Relaxed crystal structures

AgInO2 (R-3m), relaxed in r2SCAN:
{"group": "R-3m", "cell": {"a": 3.284, "c": 18.951}, "sites": [["Ag", "3a", 0, 0, 0], ["In", "3b", 0, 0, 0.5], ["O", "6c", 0, 0, 0.11]]}
